Relaxed point defects in Al4C3 (R-3m)

Each is one defect in a periodic cell, named by the atoms that it adds and removes. Nearby atoms may have rearranged, and its site needn't be the most stable one. Unless it was free, the lattice is the bulk crystal's, which may come from another functional.

N in place of one C atom (Al100C74N, charge +1), relaxed in r2SCAN:
175
Lattice="-8.3431 -4.8169 8.3159 0 9.6337 8.3159 -8.3431 4.8169 -8.3159" pbc="T T T"
C -8.344 4.817 -8.279
Al -8.345 4.816 -5.357
Al -11.681 2.89 -3.258
Al -8.343 2.935 -3.285
Al -5.005 2.89 -3.258
Al -9.973 5.758 -3.285
Al -6.713 5.758 -3.285
Al -8.343 8.671 -3.258
C -13.345 1.929 -2.913
C -3.341 1.929 -2.914
C -9.994 1.958 -2.919
C -6.691 1.958 -2.919
C -11.644 4.816 -2.919
C -5.041 4.816 -2.92
C -9.993 7.677 -2.919
C -6.693 7.677 -2.92
C -8.343 10.593 -2.914
N -8.343 4.817 -2.822
Al -13.339 1.933 -1.001
Al -10.01 1.932 -1
Al -6.678 1.931 -1.001
Al -3.348 1.932 -1.002
Al -11.675 4.816 -1
Al -5.012 4.816 -1.001
Al -10.01 7.702 -1
Al -6.678 7.702 -1.001
Al -8.344 10.586 -1.002
Al -8.343 4.818 -0.939
C -13.347 0.004 0.001
C -10.011 0.006 -0.008
C -6.676 0.007 -0.007
C -3.34 0.004 0.001
C -15.014 2.89 0.001
C -11.676 2.892 -0.007
C -8.344 2.905 -0.019
C -5.011 2.892 -0.007
C -1.675 2.89 0
C -10 5.772 -0.019
C -6.686 5.774 -0.02
C -3.345 5.777 -0.007
C -11.675 8.665 -0.007
C -8.344 8.665 -0.007
C -5.012 8.666 -0.007
C -10.01 11.556 0.001
C -6.679 11.555 0
Al -14.983 0.984 0.972
Al -11.675 0.965 0.989
Al -8.345 0.96 0.989
Al -5.013 0.966 0.991
Al -1.705 0.984 0.972
Al -10.019 3.849 0.997
Al -6.668 3.85 0.996
Al -13.345 3.857 0.989
Al -3.343 3.857 0.99
Al -11.684 6.744 0.989
Al -5.003 6.746 0.99
Al -8.343 6.751 0.996
Al -10.013 9.627 0.991
Al -6.675 9.627 0.99
Al -8.344 12.482 0.972
C -15.027 0.958 2.909
C -11.687 0.962 2.905
C -8.345 0.963 2.904
C -5.002 0.962 2.906
C -1.663 0.959 2.908
C -13.353 3.849 2.905
C -3.336 3.849 2.906
C -10.014 3.852 2.908
C -6.675 3.852 2.908
C -11.681 6.743 2.904
C -8.345 6.745 2.908
C -5.008 6.743 2.905
C -10.011 9.638 2.906
C -6.678 9.638 2.906
C -8.344 12.532 2.909
Al -13.347 -0.007 3.24
Al -10.015 0.001 3.246
Al -6.674 0.001 3.247
Al -3.341 -0.007 3.24
Al -15.023 2.896 3.239
Al -11.682 2.889 3.248
Al -5.007 2.889 3.248
Al -1.666 2.896 3.239
Al -13.35 5.777 3.246
Al -6.676 5.78 3.249
Al -3.339 5.777 3.247
Al -11.679 8.671 3.246
Al -8.344 8.671 3.248
Al -5.01 8.671 3.247
Al -10.02 11.561 3.24
Al -6.668 11.561 3.239
Al -8.344 2.89 3.25
Al -10.013 5.78 3.25
Al -10.012 -1.927 5.065
Al -6.674 -1.928 5.065
Al -11.694 0.961 5.064
Al -8.342 0.963 5.067
Al -4.991 0.961 5.065
Al -13.358 3.842 5.064
Al -3.328 3.842 5.065
Al -10.014 3.852 5.069
Al -6.672 3.852 5.069
Al -15.018 6.743 5.065
Al -11.68 6.744 5.068
Al -8.343 6.746 5.069
Al -5.005 6.744 5.068
Al -1.668 6.743 5.066
Al -13.349 9.634 5.065
Al -10.006 9.647 5.065
Al -6.68 9.647 5.065
Al -3.337 9.634 5.066
C -8.343 -2.89 5.412
C -10.019 0.001 5.403
C -6.666 0.001 5.404
C -11.686 2.887 5.403
C -8.343 2.89 5.404
C -5 2.887 5.402
C -13.352 5.773 5.403
C -10.012 5.78 5.404
C -6.674 5.78 5.403
C -3.333 5.773 5.404
C -15.017 8.67 5.412
C -11.675 8.678 5.404
C -8.343 8.677 5.402
C -5.01 8.677 5.404
C -1.668 8.67 5.412
Al -8.344 -2.887 7.326
Al -10.016 0.003 7.318
Al -6.672 0.004 7.318
Al -11.682 2.889 7.317
Al -8.343 2.892 7.319
Al -5.006 2.89 7.317
Al -13.349 5.775 7.318
Al -10.01 5.779 7.319
Al -6.675 5.78 7.318
Al -3.339 5.775 7.319
Al -15.016 8.669 7.326
Al -11.676 8.671 7.318
Al -8.343 8.67 7.317
Al -5.011 8.672 7.319
Al -1.671 8.669 7.326
C -8.345 0.963 8.312
C -5.001 0.961 8.308
C -10.014 3.852 8.314
C -6.673 3.853 8.315
C -11.682 6.743 8.312
C -8.343 6.745 8.315
C -5.005 6.744 8.313
Al -8.345 -0.955 9.303
Al -10.015 1.929 9.309
Al -6.674 1.929 9.309
Al -11.68 4.813 9.309
Al -8.344 4.816 9.311
Al -5.007 4.814 9.309
Al -13.343 7.702 9.303
Al -10.01 7.706 9.309
Al -6.677 7.708 9.309
Al -3.345 7.703 9.304
C -8.344 -0.962 11.217
C -10.014 1.926 11.224
C -6.675 1.926 11.223
C -11.682 4.816 11.224
C -8.344 4.816 11.227
C -5.007 4.815 11.224
C -13.349 7.706 11.217
C -10.013 7.707 11.223
C -6.676 7.707 11.224
C -3.34 7.705 11.218
Al -8.344 0.965 11.559
Al -10.013 3.853 11.562
Al -6.675 3.853 11.562
Al -11.68 6.742 11.559
Al -8.344 6.743 11.562
Al -5.01 6.742 11.56
Al -8.343 4.817 13.384
